Relaxed structures from a DFT study of an O vacancy near the interface of Al2O3 on GaN(0001)

They can include metastable forms and reference structures, such as a clean host or a free molecule. Learned potentials proposed many of the starting structures, and made any amorphous part.

A reaction's end (Al52Ga75H6N75O78), relaxed in HSE06:
286
Lattice="11.4785 0 0 -0.4415 11.47 0 -0.3313 -0.3754 23.6772" pbc="T T T"
N 7.892 5.502 0.003
N 8.746 2.451 0.12
N 2.537 4.015 0.08
N 10.963 4.791 0.1
N 4.785 6.272 0.104
N 6.988 8.561 0.136
N 0.817 10.123 0.092
N 6.545 0.173 0.244
N 0.345 1.7 0.202
N 1.699 7.074 0.245
N 3.903 9.383 0.195
N 10.072 7.856 0.267
N 9.161 10.901 0.289
Ga 5.168 1.482 0.698
Ga 2.168 2.209 0.712
Ga 7.366 3.73 0.675
Ga 4.335 4.483 0.719
Ga 6.571 6.757 0.729
Ga 10.482 3.02 0.765
Ga 1.233 5.252 0.787
Ga 9.606 6.018 0.77
Ga 3.512 7.568 0.785
Ga 0.374 8.373 0.849
Ga 5.68 9.829 0.817
Ga 2.565 10.646 0.786
Ga 10.966 11.359 0.821
Ga 8.302 0.731 0.865
Ga 8.699 9.095 0.873
N 5.194 1.446 2.682
N 2.122 2.212 2.681
N 10.51 2.984 2.718
N 7.409 3.74 2.669
N 4.319 4.502 2.694
N 1.235 5.273 2.732
N 9.624 6.029 2.726
N 6.545 6.793 2.703
N 3.454 7.566 2.733
N 2.554 10.633 2.736
N 8.296 0.699 2.788
N 0.368 8.341 2.775
N 8.737 9.098 2.798
N 5.661 9.858 2.756
N 10.96 11.387 2.757
Ga 5.648 3.228 3.325
Ga 7.854 5.512 3.345
Ga 4.779 6.28 3.342
Ga 6.516 0.187 3.374
Ga 3.441 0.949 3.36
Ga 0.362 1.713 3.365
Ga 8.737 2.494 3.371
Ga 2.562 3.991 3.351
Ga 10.95 4.762 3.377
Ga 1.691 7.05 3.385
Ga 10.069 7.811 3.385
Ga 6.969 8.57 3.393
Ga 3.884 9.356 3.37
Ga 0.805 10.124 3.412
Ga 9.186 10.889 3.405
N 6.525 0.185 5.322
N 3.431 0.944 5.314
N 0.355 1.702 5.322
N 8.748 2.476 5.326
N 5.651 3.231 5.288
N 2.549 3.991 5.313
N 10.95 4.757 5.333
N 7.859 5.524 5.3
N 4.77 6.296 5.3
N 1.675 7.048 5.335
N 10.071 7.812 5.335
N 6.976 8.591 5.338
N 3.876 9.359 5.322
N 0.792 10.112 5.353
N 9.192 10.886 5.351
Ga 7.413 3.746 5.945
Ga 4.323 4.507 5.92
Ga 6.539 6.799 5.943
Ga 3.443 7.57 5.948
Ga -0.081 -0.077 5.995
Ga 8.295 0.687 5.963
Ga 5.195 1.455 5.95
Ga 2.111 2.211 5.976
Ga 10.516 2.972 5.978
Ga 1.233 5.267 5.982
Ga 9.618 6.03 5.962
Ga 0.354 8.325 5.985
Ga 8.753 9.094 5.972
Ga 5.643 9.871 5.959
Ga 2.555 10.633 5.977
N 8.297 0.675 7.916
N 5.181 1.456 7.897
N 2.102 2.207 7.936
N 10.524 2.958 7.939
N 7.419 3.747 7.895
N 4.318 4.517 7.865
N 9.613 6.026 7.912
N 6.547 6.818 7.888
N 3.432 7.577 7.897
N 0.353 8.316 7.939
N 8.77 9.094 7.922
N 5.638 9.884 7.907
N 2.541 10.633 7.926
N -0.069 -0.089 7.951
N 1.222 5.265 7.955
Ga 8.741 2.46 8.535
Ga 5.64 3.241 8.5
Ga 2.576 3.985 8.541
Ga 4.774 6.305 8.485
Ga 6.983 8.619 8.514
Ga 3.869 9.366 8.541
Ga 6.515 0.206 8.557
Ga 3.428 0.938 8.585
Ga 0.355 1.676 8.629
Ga 10.91 4.755 8.576
Ga 7.848 5.533 8.554
Ga 1.683 7.06 8.573
Ga 10.071 7.792 8.583
Ga 0.796 10.088 8.611
Ga 9.199 10.884 8.575
N 5.635 3.262 10.425
N 4.786 6.327 10.407
N 6.992 8.67 10.446
N 6.487 0.252 10.508
N 3.4 0.934 10.542
N 8.742 2.464 10.472
N 2.603 3.984 10.503
N 7.817 5.538 10.516
N 10.073 7.757 10.538
N 3.855 9.377 10.482
N 9.22 10.89 10.522
N 0.349 1.645 10.627
N 10.878 4.751 10.551
N 1.701 7.036 10.557
N 0.806 10.024 10.576
Ga 7.393 3.726 11.049
Ga 1.226 5.224 11.001
Ga 10.475 2.936 11.137
Ga 4.381 4.564 11.067
Ga 6.515 6.874 11.069
Ga 3.494 7.587 11.09
Ga 8.776 9.113 11.089
Ga 5.634 9.923 11.063
Ga 8.284 0.679 11.163
Ga 5.149 1.533 11.17
Ga 2.126 2.224 11.211
Ga 0.342 8.242 11.25
Ga 2.542 10.619 11.207
Ga 9.535 6.026 11.274
Ga -0.507 11.277 11.289
H 8.334 0.649 12.703
O 1.098 5.044 12.834
O 6.59 7.385 12.833
O 4.791 1.971 12.934
O 7.314 3.382 12.876
O 4.768 4.792 12.908
O 3.877 7.492 12.893
O 9.075 8.963 12.919
O 5.329 9.972 12.88
O 1.834 2.479 13.052
O 10.388 3.016 13.076
O 9.031 6.132 13.136
O -0.246 10.72 13.086
O 2.56 10.834 13.097
O 0.223 7.865 13.165
Al 5.596 3.331 13.74
Al 8.146 7.673 13.668
Al 0.499 3.606 13.784
Al 5.296 8.359 13.811
Al 8.72 2.908 13.879
Al 4.013 6.056 13.933
Al 0.829 6.387 13.937
Al 4.165 10.854 13.94
Al 10.567 9.22 14.06
Al 1.125 11.161 14.303
Al 2.828 2.431 14.546
O 8.633 1.339 14.746
O -0.301 5.24 14.816
O 2.41 6.207 14.778
Al 9.321 5.736 14.925
O 6.958 8.611 14.855
O 5.511 0.465 14.992
O 4.097 3.652 14.993
O 4.252 9.4 14.988
O 5.076 6.853 15.065
O 9.615 7.623 15.107
O 0.392 0.801 15.161
O 3.012 0.766 15.217
O 6.62 2.986 15.236
O 8.956 4.012 15.188
O 0.696 9.652 15.234
O 9.433 10.251 15.204
Al 10.122 0.506 15.362
O 1.328 3.167 15.366
Al 7 1.173 15.577
O 7.507 5.937 15.672
Al 7.959 9.63 15.931
Al 6.486 7.319 16.138
Al 7.448 4.222 16.303
Al 4.481 0.832 16.479
Al 2.401 6.481 16.532
O 7.25 11.089 16.538
Al 0.599 1.977 16.622
Al -0.179 5.038 16.614
Al 4.356 3.976 16.734
Al 4.05 9.137 16.678
O 10.309 1.432 16.839
O 2.545 8.217 16.843
O 9.714 5.796 16.932
O 0.738 6.439 16.947
Al 0.955 9.12 16.884
Al 9.586 7.581 17.038
O 7.947 8.278 17.087
O 6.129 1.417 17.192
O 3.796 2.371 17.225
O 5.923 4.52 17.41
O 3.255 5.236 17.443
O 5.299 8.027 17.379
O 10.744 8.884 17.418
O 3.954 10.748 17.447
O -0.06 3.539 17.514
O 8.479 3.818 17.802
Al 9.559 2.463 18.025
Al 7.138 0.352 18.06
O 1.504 1.422 18.105
O 1.513 9.869 18.475
O 8.485 1.175 18.745
Al 9.04 5.344 18.718
Al 3.255 2.314 18.904
O 9.65 7.144 18.961
Al 5.05 7.686 19.113
Al 10.298 9.362 19.083
Al 1.533 0.01 19.201
Al 5.862 4.59 19.249
O 5.898 10.772 19.232
O 2.114 3.68 19.338
Al 4.07 10.66 19.345
O -0.63 11.061 19.285
Al 0.298 3.459 19.393
Al 2.914 5.321 19.401
O 3.705 8.828 19.403
O 8.697 10.115 19.389
O 10.546 2.195 19.508
O 10.679 4.928 19.484
O 4.656 6.006 19.506
O 1.667 6.647 19.479
O 3.364 0.608 19.568
O 4.767 3.197 19.61
Al 9.848 0.511 19.683
Al 1.891 8.456 19.653
O 7.521 5.204 19.783
Al -0.223 6.65 19.778
Al 7.116 9.692 19.882
O 6.51 8.092 19.958
O 0.052 8.462 20.023
O 1.55 -0.19 21.153
O 0.533 3.622 21.314
O 3.046 5.144 21.303
O 3.943 10.659 21.315
O 9.316 0.635 21.413
O 6.713 2.003 21.357
Al 5.197 2.828 21.537
O 5.711 4.556 21.477
O 10.777 6.323 21.542
H 8.342 7.445 21.506
O 1.969 8.74 21.462
O 3.391 2.28 21.571
O 8.926 3.823 21.592
O 7.223 9.778 21.647
Al 3.147 0.48 21.698
Al 7.463 4.986 21.675
O 4.713 7.727 21.693
O 10.137 9.407 21.777
Al 0.492 9.726 21.843
Al 8.327 2.101 21.912
Al 2.235 3.663 21.868
Al 10.582 4.519 21.883
Al 4.552 5.915 21.886
H 6.638 6.454 21.866
Al 6.565 8.064 21.881
Al 3.603 9.056 22.016
Al 9.788 7.66 22.128
Al 8.754 10.494 22.147
H 6.254 -0.218 22.902
H -0.005 1.303 22.861
H 1.353 6.721 22.904
N 3.098 0.52 23.672
N 5.274 2.844 23.672

A reaction's end (Al52Ga75H4N75O78), relaxed in HSE06:
284
Lattice="11.4785 0 0 -0.4415 11.47 0 -0.3313 -0.3754 23.6772" pbc="T T T"
N 7.862 5.515 0.02
N 0.787 10.085 0.032
N 8.736 2.458 0.114
N 2.522 4.005 0.075
N 10.948 4.785 0.124
N 6.536 0.173 0.234
N 0.333 1.688 0.193
N 4.747 6.268 0.161
N 1.678 7.06 0.246
N 6.967 8.552 0.156
N 3.906 9.363 0.181
N 10.022 7.831 0.263
N 9.152 10.891 0.278
Ga 5.155 1.483 0.672
Ga 2.155 2.194 0.7
Ga 7.351 3.739 0.665
Ga 4.306 4.472 0.745
Ga 2.54 10.622 0.735
Ga 10.472 3.009 0.77
Ga 1.22 5.242 0.796
Ga 9.58 6.011 0.795
Ga 6.548 6.757 0.768
Ga 3.475 7.574 0.811
Ga 0.323 8.351 0.806
Ga 5.666 9.83 0.821
Ga 10.963 11.336 0.792
Ga 8.297 0.73 0.851
Ga 8.686 9.087 0.882
N 5.183 1.445 2.663
N 2.11 2.204 2.671
N 10.5 2.974 2.721
N 7.394 3.735 2.666
N 4.304 4.493 2.708
N 1.225 5.264 2.739
N 9.609 6.017 2.745
N 6.528 6.788 2.727
N 3.434 7.564 2.749
N 2.538 10.623 2.702
N 10.951 11.376 2.736
N 8.286 0.694 2.777
N 0.346 8.33 2.751
N 8.722 9.094 2.805
N 5.646 9.857 2.76
Ga 3.429 0.936 3.339
Ga 5.637 3.219 3.327
Ga 6.505 0.187 3.365
Ga 0.352 1.698 3.357
Ga 8.724 2.488 3.366
Ga 2.546 3.978 3.357
Ga 10.939 4.752 3.383
Ga 7.839 5.502 3.357
Ga 4.759 6.275 3.354
Ga 1.667 7.047 3.385
Ga 10.056 7.805 3.386
Ga 6.955 8.571 3.401
Ga 3.866 9.358 3.367
Ga 0.792 10.11 3.392
Ga 9.178 10.887 3.397
N 6.517 0.183 5.315
N 3.423 0.936 5.3
N 0.347 1.693 5.316
N 8.738 2.472 5.324
N 5.642 3.226 5.29
N 2.539 3.984 5.317
N 10.941 4.75 5.338
N 7.848 5.518 5.309
N 4.758 6.291 5.309
N 1.662 7.043 5.335
N 10.062 7.808 5.337
N 6.965 8.588 5.344
N 3.865 9.357 5.319
N 0.783 10.105 5.339
N 9.184 10.882 5.345
Ga 5.185 1.449 5.946
Ga 7.405 3.739 5.949
Ga 4.314 4.5 5.924
Ga 6.529 6.796 5.948
Ga 3.43 7.567 5.948
Ga 11.391 -0.084 5.99
Ga 8.288 0.683 5.96
Ga 2.103 2.201 5.972
Ga 10.508 2.963 5.976
Ga 1.224 5.261 5.984
Ga 9.61 6.024 5.964
Ga 0.344 8.321 5.984
Ga 8.745 9.092 5.971
Ga 5.633 9.87 5.956
Ga 2.543 10.629 5.971
N -0.073 -0.094 7.947
N 8.293 0.671 7.913
N 5.175 1.452 7.894
N 2.097 2.201 7.934
N 10.519 2.953 7.938
N 7.413 3.741 7.899
N 4.313 4.512 7.869
N 9.608 6.021 7.915
N 6.541 6.814 7.893
N 3.426 7.574 7.899
N 0.348 8.314 7.939
N 8.765 9.091 7.922
N 5.632 9.882 7.904
N 2.533 10.63 7.921
N 1.217 5.261 7.957
Ga 8.737 2.455 8.538
Ga 5.634 3.236 8.503
Ga 2.571 3.98 8.542
Ga 4.769 6.301 8.488
Ga 6.978 8.618 8.512
Ga 3.863 9.365 8.537
Ga 6.512 0.204 8.552
Ga 3.423 0.932 8.582
Ga 0.349 1.671 8.628
Ga 10.905 4.749 8.577
Ga 7.843 5.529 8.556
Ga 1.677 7.056 8.573
Ga 10.066 7.789 8.582
Ga 0.791 10.084 8.612
Ga 9.195 10.881 8.575
N 5.633 3.259 10.43
N 4.784 6.322 10.412
N 6.991 8.671 10.445
N 6.488 0.252 10.5
N 3.399 0.93 10.54
N 8.741 2.461 10.475
N 2.601 3.98 10.505
N 7.815 5.536 10.519
N 10.072 7.755 10.537
N 3.854 9.379 10.479
N 9.221 10.889 10.523
N 0.346 1.64 10.628
N 10.877 4.747 10.553
N 1.7 7.031 10.559
N 0.805 10.021 10.579
Ga 1.224 5.219 11.006
Ga 10.475 2.933 11.144
Ga 7.392 3.722 11.053
Ga 4.378 4.559 11.072
Ga 6.515 6.875 11.068
Ga 3.494 7.59 11.084
Ga 8.777 9.112 11.088
Ga 5.633 9.926 11.059
Ga 8.283 0.676 11.166
Ga 5.149 1.526 11.166
Ga 2.124 2.219 11.205
Ga 2.541 10.617 11.211
Ga 9.536 6.024 11.271
Ga 0.342 8.238 11.252
Ga -0.506 11.273 11.296
H 8.323 0.639 12.706
O 1.091 5.037 12.838
O 6.595 7.395 12.832
O 4.804 1.942 12.939
O 7.318 3.378 12.879
O 4.764 4.777 12.923
O 3.895 7.513 12.885
O 9.086 8.968 12.919
O 5.336 9.999 12.876
O 1.843 2.467 13.046
O 10.394 3.013 13.083
O 9.038 6.139 13.136
O -0.236 10.715 13.096
O 2.564 10.839 13.099
O 0.231 7.857 13.164
Al 5.603 3.309 13.749
Al 8.153 7.681 13.661
Al 0.511 3.594 13.79
Al 5.306 8.388 13.805
Al 8.724 2.912 13.893
Al 4.038 6.079 13.916
Al 0.839 6.383 13.944
Al 4.173 10.893 13.942
Al 10.58 9.213 14.066
Al 1.136 11.14 14.318
Al 2.84 2.405 14.535
O 8.654 1.338 14.751
O -0.289 5.243 14.834
O 2.437 6.201 14.755
Al 9.339 5.744 14.917
O 6.977 8.625 14.85
O 5.532 0.477 15.012
O 4.125 3.588 15.01
O 4.269 9.424 14.98
O 5.091 6.869 15.061
O 9.643 7.63 15.104
O 0.42 0.784 15.187
O 3.042 0.752 15.226
O 6.656 2.986 15.234
O 8.973 4.028 15.193
O 0.712 9.624 15.24
O 9.451 10.256 15.213
Al 10.146 0.513 15.373
O 1.353 3.148 15.358
Al 7.024 1.178 15.59
O 7.531 5.949 15.675
Al 7.972 9.645 15.932
Al 6.508 7.332 16.126
Al 7.464 4.231 16.303
Al 4.501 0.841 16.502
Al 2.435 6.493 16.504
O 7.264 11.097 16.546
Al 0.625 1.984 16.641
Al -0.153 5.083 16.638
Al 4.354 3.957 16.741
Al 4.082 9.158 16.669
O 10.324 1.472 16.834
O 2.6 8.217 16.844
O 0.757 6.519 16.881
Al 0.977 9.078 16.892
O 9.738 5.839 16.973
Al 9.616 7.62 17.017
O 7.973 8.288 17.08
O 6.153 1.429 17.207
O 3.819 2.365 17.294
O 5.928 4.519 17.395
O 3.235 5.216 17.418
O 5.339 8.054 17.364
O 10.768 8.897 17.448
O 0.006 3.574 17.514
O 3.98 10.753 17.463
O 8.504 3.84 17.797
Al 9.553 2.468 18.034
Al 7.152 0.351 18.072
O 1.503 1.399 18.127
O 1.556 9.846 18.475
Al 9.069 5.378 18.711
O 8.494 1.185 18.751
Al 3.294 2.321 18.979
O 9.686 7.23 19.021
Al 5.09 7.681 19.085
Al 10.268 9.306 19.131
Al 1.529 -0.027 19.206
Al 5.891 4.645 19.227
O 5.909 10.774 19.242
O -0.635 11.024 19.307
Al 0.307 3.479 19.387
O 2.133 3.68 19.362
Al 2.926 5.324 19.379
O 4.649 6.017 19.432
O 3.756 8.811 19.432
O 8.678 10.127 19.365
Al 4.089 10.653 19.36
O 10.558 2.206 19.502
O 10.709 4.971 19.453
O 1.667 6.643 19.466
O 3.389 0.601 19.599
Al 9.858 0.505 19.681
O 4.803 3.275 19.679
O 7.544 5.248 19.743
Al 1.944 8.446 19.656
Al -0.208 6.676 19.837
O 6.547 8.061 19.948
Al 7.115 9.678 19.878
O 0.116 8.504 20.086
O 1.576 -0.292 21.133
O 0.528 3.644 21.313
O 3.05 5.138 21.304
O 3.973 10.626 21.321
O 9.311 0.629 21.411
O 6.722 2.087 21.352
O 3.393 2.281 21.549
O 5.801 4.761 21.523
O 2.043 8.649 21.471
Al 5.228 2.934 21.558
O 8.951 3.844 21.586
O 10.718 6.325 21.559
O 7.219 9.765 21.642
Al 3.154 0.45 21.675
Al 7.596 5.124 21.667
O 4.849 7.648 21.736
O 10.016 9.263 21.73
Al 0.463 9.578 21.761
Al 8.336 2.125 21.904
Al 2.23 3.648 21.86
Al 10.589 4.526 21.918
Al 6.688 8.032 21.897
Al 4.486 5.903 21.974
Al 3.673 9.003 22.001
Al 9.484 7.51 22.099
Al 8.757 10.471 22.135
H 6.243 -0.235 22.892
H -0.021 1.293 22.852
H 1.348 6.709 22.905
N 3.088 0.511 23.651
N 5.255 2.868 23.651
